Relaxed structures from a DFT study of these cases:
- an O vacancy near the interface of amorphous Al2O3 on amorphous InGa3Zn2O8
- an O vacancy with added 2 H near the interface of amorphous Al2O3 on amorphous InGa3Zn2O8

They can include metastable forms and reference structures, such as a clean host or a free molecule. Learned potentials proposed many of the starting structures, and made any amorphous part.

A periodic cell (Al52Ga30H2In10O157Zn20), relaxed in r2SCAN:
271
Lattice="11 0 0 0 11 0 0 0 25.3497" pbc="T T T"
Ga 8.362 3.904 0.235
O 7.877 9.373 0.235
O 0.278 9.902 0.29
In 2.504 3.901 0.449
Zn 7.591 0.327 0.715
Zn 3.587 0.687 0.677
O 5.634 7.199 0.78
Ga 5.538 5.221 0.95
Ga 9.591 9.076 0.945
Ga 3.413 7.34 0.999
O 3.684 5.474 1.147
O 5.782 3.173 1.206
O 8.957 5.459 1.164
In 10.985 6.181 1.248
O 1.504 7.726 1.194
O 8.974 2.814 1.613
O 2.981 2.289 1.687
Zn 10.922 2.856 1.715
O 3.286 10.113 1.723
O 0.364 0.974 1.778
Zn 1.438 9.717 1.911
O 9.012 10.546 2.148
O 6.303 0.335 2.174
O 0.796 4.455 2.326
O 9.893 7.788 2.35
Ga 6.058 2.075 2.614
O 6.033 5.478 2.776
Zn 8.328 6.394 2.785
O 3.931 7.827 2.758
O 7.289 7.994 3.088
Ga 10.309 0.363 3.195
Ga 5.643 7.275 3.224
Zn 8.694 3.665 3.282
Ga 3.863 9.86 3.436
Ga 2.84 1.997 3.47
In 7.331 10.007 3.475
O 0.41 9.825 3.641
O 7.301 2.42 3.943
O 4.671 2.514 3.866
Zn 4.821 4.555 3.91
O 0.999 6.716 3.871
Ga 10.752 8.056 3.981
O 2.871 0.329 4.143
Ga 1.296 4.813 4.076
O 10.041 1.869 4.29
O 8.75 5.225 4.314
Zn 2.852 7.121 4.321
O 5.45 9.777 4.356
O 1.772 2.943 4.586
O 3.144 5.193 4.659
O 8.731 10.67 4.934
O 3.009 8.899 5.035
O 5.209 7.198 5.081
Ga 8.355 1.517 5.222
Zn 1.651 10.303 5.178
Ga 5.53 2.419 5.559
O 5.947 4.23 5.613
O 10.11 7.991 5.675
O 0.569 4.719 5.832
Zn 10.725 2.942 5.877
Ga 4.714 8.838 5.911
O 6.714 1.131 6.122
In 7.854 4.979 6.227
Zn 4.859 5.86 6.362
O 8.791 2.865 6.515
In 2.482 3.841 6.514
O 4.077 2.4 6.72
Zn 10.812 6.329 6.659
In 9.229 9.569 6.722
O 0.681 10.243 6.8
O 4.66 10.444 6.939
O 7.195 9.133 7.205
Ga 6.435 10.794 7.409
O 0.971 2.485 7.456
O 9.236 5.724 7.51
O 6.36 5.982 7.616
O 1.388 7.045 7.569
O 3.705 5.064 7.698
O 4.329 8.026 7.687
Zn 1.5 0.64 7.813
Ga 0.955 8.739 7.936
O 8.87 0.246 8.079
Ga 4.467 1.885 8.433
In 8.072 2.231 8.508
O 10.194 8.902 8.591
Ga 3.987 9.765 8.566
O 6.158 1.162 8.702
Zn 2.999 6.694 8.673
In 6.259 7.787 8.734
O 3.178 0.669 8.848
Ga 5.455 4.81 8.913
O 7.141 4.003 9.105
O 2.258 9.342 9.064
Ga 0.389 2.712 9.246
Zn 8.802 5.166 9.297
O 9.679 3.229 9.561
O 4.498 3.268 9.64
O 5.585 9.684 9.582
O 0.331 0.814 9.683
O 1.628 3.939 9.843
Ga 9.637 10.908 9.794
O 4.814 6.305 9.879
O 7.825 7.178 9.962
Ga 9.519 7.891 9.996
O 10.214 6.252 10.333
Zn 2.124 10.882 10.431
O 8.252 1.021 10.544
Zn 6.335 0.258 10.567
Ga 3.098 3.316 10.821
O 2.264 6.885 10.758
O 9.62 9.467 11.051
In 0.794 5.351 11.247
H 3.604 10.133 11.221
H 1.222 9.601 11.264
O 2.441 1.71 11.486
Ga 4.145 6.496 11.64
In 9.146 2.608 11.688
Zn 7.61 6.299 11.765
Ga 1.889 8.341 11.939
O 5.365 1.147 12.008
O 3.469 4.686 12.023
O 10.985 3.522 12.085
O 8.181 4.499 12.136
O 5.843 6.981 12.342
Zn 3.742 0.207 12.45
O 10.281 1.026 12.821
Ga 1.063 1.476 12.764
Ga 9.693 9.075 12.9
O 3.337 7.702 12.956
O 8.324 7.831 12.974
O 0.4 8.225 13.108
Ga 6.193 1.914 13.41
O 0.707 5.604 13.356
O 2.035 10.979 13.435
Ga 6.576 8.28 13.494
O 8.036 2.131 13.611
O 5.994 3.72 13.696
Zn 4.123 4.186 13.728
Al 7.832 4.134 13.833
O 6.454 10.081 13.751
Al 0.153 4.022 13.868
O 1.347 2.713 14.038
Al 0.623 7.004 14.376
O 9.645 10.024 14.472
Ga 9.424 0.944 14.583
O 9.52 4.023 14.598
O 7.472 5.639 14.794
Al 3.681 7.559 14.772
O 4.165 5.758 14.961
O 5.492 1.402 15.102
O 5.717 7.649 15.086
O 3.373 9.32 15.149
Al 2.022 10.481 15.118
O 2.069 6.853 15.319
Al 6.431 10.87 15.303
O 10.284 7.264 15.449
O 3.299 3.462 15.487
Al 5.841 5.827 15.605
Al 1.497 2.514 15.814
O 0.835 4.296 15.837
Al 2.531 5.153 15.842
Al 8.688 6.538 15.809
O 8.024 0.404 15.898
O 10.531 1.909 15.896
O 2.318 0.956 16.03
Al 9.937 9.015 15.987
O 0.682 9.685 16.024
O 8.235 8.279 16.11
Al 4.792 2.732 16.157
Al 9.812 3.571 16.381
O 5.802 4.177 16.487
O 5.732 9.844 16.529
Al 6.567 8.254 16.748
Al 4.08 9.367 16.78
O 9.004 5.182 16.946
O 8.107 2.886 16.96
O 4.133 7.662 17.086
O 6.745 6.409 17.151
Al 7.331 4.437 17.368
Al 8.008 1.221 17.471
O 2.634 5.311 17.595
O 4.371 1.974 17.658
O 2.935 10.222 17.682
O 1.614 2.586 17.757
Al 1.185 9.648 17.756
Al 2.749 1.047 17.912
O 10.244 9.143 18.092
O 10.386 3.487 18.187
Al 2.919 6.983 18.154
O 1.461 7.979 18.219
O 6.591 0.637 18.343
Al 1.265 4.35 18.348
O 9.415 0.834 18.477
Al 10.984 1.819 18.521
O 6.894 8.564 18.477
O 0.954 0.234 18.575
O 0.193 5.746 18.584
Al 9.528 5.079 18.939
Al 7.311 6.864 18.932
Al 10.823 7.455 18.942
O 7.562 4.81 19.086
O 9.062 6.892 19.065
Al 5.2 1.587 19.214
Al 9.52 10.269 19.345
Al 6.441 10.09 19.395
O 3.46 0.973 19.674
O 4.789 9.38 19.667
O 3.507 6.813 19.791
O 6.028 2.938 20.136
O 1.955 4.256 20.073
O 6.018 6.464 20.088
O 0.541 1.919 20.237
O 8.028 10.095 20.234
Al 1.058 0.171 20.47
Al 6.213 4.726 20.532
O 5.776 0.49 20.633
Al 4.968 7.852 20.64
O 2.179 9.764 20.599
O 9.848 4.725 20.667
O 0.259 7.519 20.666
Al 3.852 10.509 20.681
Al 3.002 5.508 20.837
O 10.512 10.342 20.77
Al 1.372 3.04 21.251
O 4.436 4.627 21.41
Al 6.638 1.842 21.487
Al 0.102 5.852 21.527
Al 1.802 8.165 21.535
O 6.315 8.592 21.629
O 1.853 6.258 21.938
O 3.661 8.192 21.899
Al 7.68 9.575 21.899
O 8.322 2.357 21.976
O 7.258 4.898 22.035
Al 8.95 4.229 22.149
O 1.08 0.429 22.269
O 2.755 2.466 22.264
O 0.46 3.977 22.396
O 3.987 10.938 22.494
Al 10.701 10.193 22.592
Al 4.198 3.412 22.681
O 9.174 9.066 22.721
O 9.843 6.052 22.764
O 7.178 0.105 22.858
O 5.694 2.479 22.852
Al 2.553 0.836 23.05
O 0.893 8.846 23.04
Al 8.514 1.362 23.462
Al 6.648 5.777 23.458
O 5.071 6.394 23.487
Al 4.286 7.918 23.495
Al 5.45 10.805 23.536
Al 9.314 7.487 23.56
O 10.017 0.481 23.882
O 9.31 3.784 23.949
Al 0.078 3.966 24.081
O 7.647 7.121 24.059
O 5.453 9.148 24.169
O 4.092 3.495 24.443
O 2.952 8.031 24.643
O 2.14 0.563 24.704
Al 5.752 2.596 24.775
O 6.693 4.583 24.836
Al 1.123 8.403 24.786
O 5.158 0.873 24.902
O 7.579 1.918 24.87
O 0.968 5.167 24.999
O 10.338 7.707 24.997
O 0.539 2.599 25.103
Al 6.652 8.204 25.092
Al 0.434 0.756 25.247

A periodic cell (Al52Ga30H2In10O157Zn20), relaxed in r2SCAN:
271
Lattice="11 0 0 0 11 0 0 0 25.3497" pbc="T T T"
Ga 8.366 3.909 0.235
O 7.877 9.374 0.238
O 0.282 9.907 0.294
In 2.509 3.906 0.441
Zn 7.582 0.327 0.713
Zn 3.592 0.692 0.681
O 5.639 7.198 0.779
Ga 9.593 9.083 0.943
Ga 5.542 5.223 0.954
Ga 3.421 7.344 1.001
O 3.687 5.477 1.147
O 5.784 3.176 1.21
O 8.953 5.468 1.16
In 10.983 6.189 1.239
O 1.509 7.731 1.192
O 8.979 2.823 1.615
O 2.982 2.298 1.687
Zn 10.926 2.87 1.709
O 3.29 10.124 1.737
O 0.366 0.987 1.776
Zn 1.444 9.713 1.913
O 6.294 0.339 2.173
O 9.01 10.552 2.151
O 0.789 4.473 2.325
O 9.892 7.793 2.348
Ga 6.05 2.078 2.621
O 6.028 5.483 2.784
Zn 8.326 6.395 2.786
O 3.936 7.835 2.761
O 7.288 7.996 3.101
Ga 10.311 0.375 3.186
Ga 5.642 7.279 3.24
Zn 8.684 3.664 3.285
Ga 2.828 2.01 3.469
Ga 3.867 9.875 3.451
In 7.325 10.012 3.471
O 0.406 9.834 3.637
O 7.297 2.417 3.945
O 4.662 2.519 3.873
Zn 4.819 4.559 3.92
O 1.01 6.74 3.874
Ga 10.749 8.065 3.976
O 2.866 0.345 4.15
Ga 1.294 4.837 4.07
O 10.029 1.862 4.297
O 8.733 5.224 4.318
Zn 2.862 7.14 4.335
O 5.453 9.799 4.373
O 1.76 2.964 4.579
O 3.143 5.207 4.668
O 3.021 8.917 5.048
O 8.701 10.668 4.95
O 5.199 7.215 5.094
Ga 8.339 1.517 5.234
Zn 1.646 10.303 5.171
Ga 5.501 2.419 5.576
O 5.925 4.229 5.629
O 10.101 7.995 5.668
O 0.558 4.746 5.822
Zn 10.71 2.971 5.851
Ga 4.731 8.862 5.937
O 6.697 1.152 6.146
In 7.832 4.987 6.234
Zn 4.843 5.88 6.376
O 8.787 2.869 6.52
In 2.473 3.877 6.51
O 4.039 2.403 6.73
Zn 10.803 6.343 6.669
In 9.159 9.527 6.711
O 0.687 10.27 6.799
O 4.66 10.465 6.972
O 7.125 9.101 7.191
O 0.958 2.533 7.439
Ga 6.452 10.806 7.441
O 9.22 5.74 7.506
O 6.34 5.994 7.623
O 1.365 7.075 7.585
Zn 1.511 0.703 7.736
O 3.685 5.088 7.715
O 4.3 8.042 7.712
Ga 0.938 8.774 7.939
O 8.715 0.207 8.065
Ga 4.434 1.881 8.442
In 8.031 2.25 8.505
O 10.165 8.942 8.583
Ga 3.962 9.78 8.586
O 6.122 1.173 8.725
Zn 2.981 6.726 8.702
In 6.225 7.781 8.771
O 3.134 0.674 8.871
Ga 5.421 4.809 8.919
O 7.108 4.014 9.097
O 2.23 9.362 9.097
Ga 0.344 2.768 9.216
Zn 8.779 5.189 9.298
O 9.636 3.264 9.544
O 0.212 0.862 9.588
O 5.548 9.687 9.622
O 4.463 3.261 9.651
Ga 9.56 10.899 9.761
O 1.615 3.939 9.85
O 4.825 6.297 9.903
O 7.832 7.167 9.956
Ga 9.522 7.897 9.993
O 10.244 6.271 10.312
Zn 1.863 10.943 10.34
O 8.226 1.041 10.54
Zn 6.322 0.266 10.574
Ga 3.061 3.266 10.832
O 2.315 6.971 10.76
O 9.586 9.477 11.041
In 0.842 5.414 11.25
H 1.152 9.736 11.288
O 2.412 1.611 11.453
H 3.579 9.686 11.55
In 9.158 2.621 11.678
Ga 4.139 6.488 11.665
Zn 7.614 6.296 11.768
Ga 2.062 8.512 11.931
O 5.302 1.092 12.016
O 3.426 4.659 12.017
O 10.98 3.563 12.055
O 8.162 4.489 12.127
O 5.854 6.989 12.336
Zn 3.746 0.053 12.455
O 10.283 1.039 12.814
Ga 1.077 1.426 12.792
Ga 9.739 9.059 12.886
O 3.325 7.595 13.036
O 8.352 7.82 12.979
O 0.487 8.273 13.054
Ga 6.163 1.885 13.397
O 0.736 5.609 13.351
Ga 6.593 8.268 13.498
O 2.034 10.947 13.463
O 8.014 2.115 13.594
O 5.971 3.694 13.672
Zn 4.106 4.187 13.728
Al 0.154 4.026 13.832
Al 7.817 4.105 13.821
O 6.46 10.069 13.755
O 1.354 2.715 14.015
Al 0.694 7.04 14.322
O 9.662 10.018 14.456
Ga 9.422 0.939 14.574
O 9.523 4.016 14.574
O 7.472 5.613 14.786
Al 3.698 7.532 14.835
O 4.173 5.731 14.993
O 5.49 1.383 15.104
O 5.743 7.629 15.095
Al 2.038 10.462 15.146
O 3.397 9.315 15.153
Al 6.438 10.86 15.307
O 2.07 6.841 15.358
O 10.315 7.27 15.364
O 3.291 3.446 15.491
Al 5.852 5.807 15.616
Al 8.741 6.51 15.738
Al 1.496 2.505 15.801
O 0.824 4.277 15.837
O 8.034 0.395 15.893
O 10.54 1.901 15.877
Al 2.522 5.136 15.851
O 2.318 0.951 16.032
Al 9.957 8.996 15.958
O 0.692 9.666 16.032
O 8.269 8.237 16.103
Al 4.792 2.72 16.154
Al 9.839 3.575 16.364
O 5.82 4.149 16.48
O 5.756 9.822 16.534
Al 6.603 8.23 16.74
Al 4.099 9.361 16.791
O 8.132 2.884 16.947
O 9.024 5.189 16.924
O 4.114 7.646 17.058
O 6.73 6.387 17.167
Al 7.351 4.434 17.355
Al 8.022 1.222 17.464
O 2.635 5.29 17.603
O 4.374 1.962 17.656
O 2.938 10.214 17.676
O 1.615 2.576 17.758
Al 1.186 9.635 17.768
Al 2.751 1.042 17.912
Al 2.916 6.966 18.149
O 10.256 9.133 18.105
O 10.394 3.484 18.186
O 1.467 7.969 18.233
O 6.603 0.634 18.336
Al 1.267 4.337 18.357
O 9.425 0.829 18.474
Al 10.991 1.815 18.523
O 6.913 8.552 18.471
O 0.962 0.227 18.578
O 0.201 5.739 18.595
Al 9.537 5.069 18.944
Al 7.321 6.848 18.928
Al 10.826 7.449 18.952
O 7.58 4.794 19.079
O 9.069 6.879 19.076
Al 5.207 1.58 19.21
Al 9.529 10.264 19.344
Al 6.452 10.081 19.383
O 3.466 0.965 19.673
O 4.797 9.37 19.652
O 3.522 6.802 19.781
O 6.036 2.928 20.136
O 1.965 4.247 20.077
O 6.032 6.454 20.088
O 0.547 1.915 20.239
O 8.035 10.092 20.231
Al 1.066 0.167 20.472
Al 6.223 4.715 20.529
O 5.78 0.478 20.627
Al 4.977 7.843 20.632
O 2.187 9.759 20.599
O 9.857 4.716 20.673
O 0.261 7.516 20.676
Al 3.864 10.5 20.677
Al 3.013 5.502 20.833
O 10.518 10.342 20.772
Al 1.381 3.033 21.254
O 4.446 4.621 21.408
Al 6.644 1.829 21.486
Al 0.111 5.845 21.532
Al 1.807 8.161 21.535
O 6.32 8.589 21.622
O 1.865 6.255 21.934
O 3.67 8.188 21.892
Al 7.684 9.573 21.895
O 8.327 2.352 21.976
O 7.264 4.892 22.036
Al 8.952 4.219 22.148
O 1.087 0.426 22.271
O 2.765 2.459 22.265
O 0.474 3.976 22.399
O 3.995 10.931 22.492
Al 10.706 10.192 22.592
Al 4.206 3.406 22.678
O 9.178 9.066 22.721
O 9.854 6.047 22.771
O 7.182 0.105 22.853
O 5.7 2.471 22.852
O 0.9 8.846 23.041
Al 2.561 0.83 23.05
Al 8.52 1.362 23.464
Al 6.653 5.774 23.456
O 5.077 6.394 23.485
Al 4.292 7.919 23.491
Al 5.456 10.805 23.536
Al 9.32 7.486 23.558
O 10.023 0.482 23.883
O 9.314 3.778 23.948
Al 0.081 3.971 24.079
O 7.653 7.12 24.056
O 5.461 9.146 24.165
O 4.099 3.496 24.44
O 2.961 8.036 24.643
O 2.146 0.563 24.706
Al 5.757 2.597 24.776
O 6.696 4.582 24.836
Al 1.13 8.408 24.786
O 5.162 0.872 24.904
O 7.583 1.917 24.871
O 0.971 5.173 24.997
O 10.341 7.713 24.997
O 0.548 2.604 25.101
Al 6.657 8.202 25.09
Al 0.44 0.76 25.247

A periodic cell (Al52Ga30H2In10O157Zn20, charge +2), relaxed in r2SCAN:
271
Lattice="11 0 0 0 11 0 0 0 25.3497" pbc="T T T"
Ga 8.382 3.853 0.202
O 7.872 9.38 0.239
O 0.312 9.923 0.282
In 2.557 3.945 0.402
Zn 7.547 0.338 0.655
Zn 3.633 0.722 0.72
O 5.672 7.203 0.734
Ga 9.616 9.117 0.892
Ga 5.59 5.248 0.961
Ga 3.473 7.359 1.008
O 8.974 5.439 1.063
O 5.828 3.227 1.223
O 3.73 5.49 1.168
In 10.995 6.208 1.195
O 1.55 7.741 1.198
O 9.108 2.768 1.525
O 3.017 2.354 1.68
Zn 0.049 2.898 1.663
O 3.337 10.127 1.739
O 0.444 1.008 1.771
Zn 1.489 9.739 1.886
O 9.026 10.582 2.091
O 6.292 0.417 2.159
O 0.805 4.53 2.315
O 9.888 7.8 2.28
Zn 8.317 6.395 2.648
Ga 6.078 2.15 2.652
O 6.061 5.529 2.808
O 3.986 7.842 2.769
Ga 10.319 0.41 3.115
Zn 8.848 3.596 3.182
O 7.33 7.985 3.155
Ga 5.67 7.31 3.323
In 7.307 10.025 3.345
Ga 2.83 2.067 3.453
Ga 3.903 9.912 3.454
O 0.404 9.865 3.576
O 7.357 2.535 3.921
O 4.662 2.6 3.881
Zn 4.769 4.623 3.862
O 1.016 6.799 3.915
Ga 10.744 8.11 3.886
O 2.929 0.409 4.132
Ga 1.277 4.898 4.051
O 8.902 5.216 4.129
O 10.013 1.851 4.273
Zn 2.876 7.193 4.322
O 5.485 9.807 4.37
O 1.738 3.003 4.567
O 3.125 5.248 4.682
O 8.588 10.699 4.868
O 3.027 8.968 5.035
Zn 1.659 10.372 5.069
Ga 8.296 1.536 5.217
O 5.189 7.263 5.153
Ga 5.408 2.515 5.612
O 5.913 4.315 5.614
O 10.042 8.039 5.56
Zn 10.766 2.94 5.76
O 0.518 4.782 5.793
In 7.912 4.864 5.907
Ga 4.733 8.928 5.966
O 6.609 1.247 6.088
Zn 4.904 5.906 6.414
O 8.794 2.893 6.485
In 2.449 3.979 6.49
Zn 10.684 6.377 6.489
In 8.842 9.423 6.494
O 0.658 10.402 6.651
O 4 2.537 6.8
O 4.558 10.53 6.982
O 6.873 9.14 7.187
O 9.041 5.844 7.291
O 0.972 2.621 7.405
Ga 6.357 10.937 7.387
Zn 1.516 0.772 7.631
O 3.604 5.235 7.736
O 1.055 7.123 7.697
O 4.125 8.12 7.742
Ga 0.805 8.91 7.74
O 8.502 0.276 7.797
O 6.273 6.074 7.763
O 9.969 9.065 8.305
Ga 4.331 1.984 8.536
In 7.99 2.323 8.523
Zn 2.8 6.847 8.607
Ga 3.772 9.86 8.58
O 6.008 1.22 8.747
Zn 7.961 5.461 8.797
O 3.05 0.732 8.857
In 6.005 7.87 8.864
Ga 5.18 4.83 8.974
O 1.959 9.518 9.023
Ga 0.225 2.819 9.107
O 6.824 3.918 9.056
H 0.302 6.569 9.282
Ga 9.513 10.796 9.327
O 0.064 0.91 9.401
O 9.564 3.457 9.486
O 4.13 3.381 9.684
O 7.863 7.208 9.832
Ga 9.488 7.991 9.764
O 5.261 9.693 9.76
O 10.667 6.611 10.039
O 1.216 4.003 10.114
O 5.146 6.28 10.096
Zn 1.73 0.17 10.301
O 8.175 0.855 10.318
Zn 6.158 0.28 10.535
O 2.611 7.12 10.512
O 9.672 9.513 10.754
Ga 2.79 3.492 10.99
In 10.389 4.824 11.158
H 2.106 9.91 11.45
O 2.341 1.714 11.476
Ga 4.151 6.585 11.623
Ga 1.938 8.343 11.694
In 9.37 1.495 11.816
Zn 7.529 6.806 11.772
O 5.424 1.087 12.123
O 3.577 4.764 12.093
O 8.528 5.219 12.145
O 10.479 3.063 12.231
O 10.877 0.142 12.344
O 5.812 7.362 12.415
Ga 9.923 9.401 12.676
O 0.398 8.136 12.787
O 8.297 8.418 12.84
Ga 1.425 1.021 12.919
O 3.251 7.754 12.873
O 0.351 5.276 13.076
Zn 4.325 10.883 13.186
O 8.209 1.328 13.549
Ga 6.415 1.873 13.457
O 6.431 3.699 13.459
Ga 6.614 8.514 13.645
Zn 4.552 4.377 13.686
Al 7.987 4.563 13.703
O 2.52 10.766 13.719
Al 10.967 3.72 13.85
Al 0.507 6.755 13.949
O 6.007 10.254 14.008
O 1.072 2.331 14.089
O 9.788 10.061 14.48
O 9.331 3.777 14.612
Al 3.461 7.409 14.574
O 4.528 6.027 14.729
O 7.558 5.818 14.847
O 1.968 6.489 14.946
Ga 9.246 0.743 15.002
O 10.293 7.15 15.144
O 5.545 1.619 15.171
O 3.423 3.629 15.275
O 6.242 7.897 15.336
O 3.488 8.985 15.342
Al 2.289 10.302 15.481
Al 6.209 0.014 15.604
O 0.681 4.077 15.706
Al 10.186 8.872 15.729
Al 2.296 4.936 15.767
Al 5.925 6.149 15.786
Al 1.221 2.284 15.877
Al 8.752 6.575 15.958
O 2.339 0.963 16.077
O 10.407 1.774 16.074
O 0.77 9.555 16.128
O 7.878 0.289 16.16
Al 4.767 2.934 16.221
Al 9.71 3.501 16.445
O 8.646 8.346 16.404
O 5.813 4.372 16.526
O 5.716 9.859 16.794
Al 6.95 8.489 16.896
O 9.07 5.13 16.967
Al 4.194 9.047 17.035
O 8.04 2.847 17.065
O 4.295 7.33 17.221
O 7.02 6.506 17.253
Al 7.352 4.471 17.417
O 2.526 5.167 17.494
O 2.924 10.136 17.501
Al 7.968 1.216 17.704
O 4.359 2.057 17.679
O 1.561 2.547 17.755
Al 2.755 1.018 17.925
Al 1.193 9.536 17.924
O 10.364 3.429 18.244
Al 2.958 6.756 18.179
O 1.576 7.84 18.235
Al 1.254 4.26 18.448
O 6.552 0.624 18.497
O 10.46 9.087 18.47
O 1.037 0.218 18.6
O 9.447 0.779 18.558
Al 10.982 1.764 18.593
O 7.086 8.622 18.646
O 0.229 5.679 18.654
Al 9.563 5.023 19.025
Al 7.408 6.881 19.043
O 7.607 4.76 19.146
Al 10.897 7.395 19.068
O 9.14 6.823 19.184
Al 5.175 1.564 19.256
O 4.724 9.315 19.541
Al 9.564 10.239 19.481
O 3.462 0.898 19.643
Al 6.445 10.015 19.65
O 3.551 6.684 19.815
O 2.032 4.202 20.111
O 6.073 6.444 20.129
O 6.045 2.87 20.189
O 0.585 1.901 20.276
O 8.081 10.287 20.37
Al 1.103 0.154 20.521
Al 6.247 4.674 20.55
Al 4.957 7.806 20.572
O 2.183 9.719 20.591
O 5.675 0.421 20.72
O 9.92 4.663 20.737
Al 3.877 10.444 20.7
O 0.32 7.427 20.78
Al 3.056 5.451 20.924
O 10.557 10.374 20.885
Al 1.454 2.983 21.293
O 4.506 4.585 21.439
O 6.35 8.772 21.378
Al 6.667 1.736 21.53
Al 0.192 5.764 21.638
Al 1.834 8.137 21.584
O 8.346 2.34 21.929
O 3.713 8.213 21.862
O 7.295 4.877 22.044
O 1.95 6.232 22.033
Al 7.731 9.639 21.976
Al 8.939 4.152 22.125
O 1.142 0.439 22.317
O 2.844 2.416 22.272
O 0.607 3.982 22.423
O 3.989 10.877 22.536
Al 4.267 3.369 22.689
Al 10.746 10.215 22.661
O 9.21 9.059 22.77
O 7.199 0.158 22.887
O 5.74 2.431 22.885
O 9.919 5.953 22.88
Al 2.611 0.816 23.099
O 0.947 8.858 23.067
Al 6.678 5.771 23.445
O 5.122 6.432 23.413
Al 8.64 1.534 23.503
Al 4.312 7.938 23.475
Al 5.476 10.839 23.541
Al 9.37 7.453 23.557
O 10.065 0.525 23.921
O 9.358 3.583 23.89
O 7.682 7.13 24.005
Al 0.112 3.979 24.07
O 5.533 9.146 24.079
O 4.147 3.509 24.442
O 2.198 0.558 24.75
O 3.01 8.054 24.651
Al 5.782 2.61 24.793
O 6.728 4.59 24.818
Al 1.179 8.419 24.8
O 5.203 0.873 24.94
O 7.592 1.967 24.887
O 0.993 5.189 24.986
O 10.38 7.727 24.99
Al 6.687 8.199 25.046
O 0.639 2.624 25.079
Al 0.49 0.781 25.249
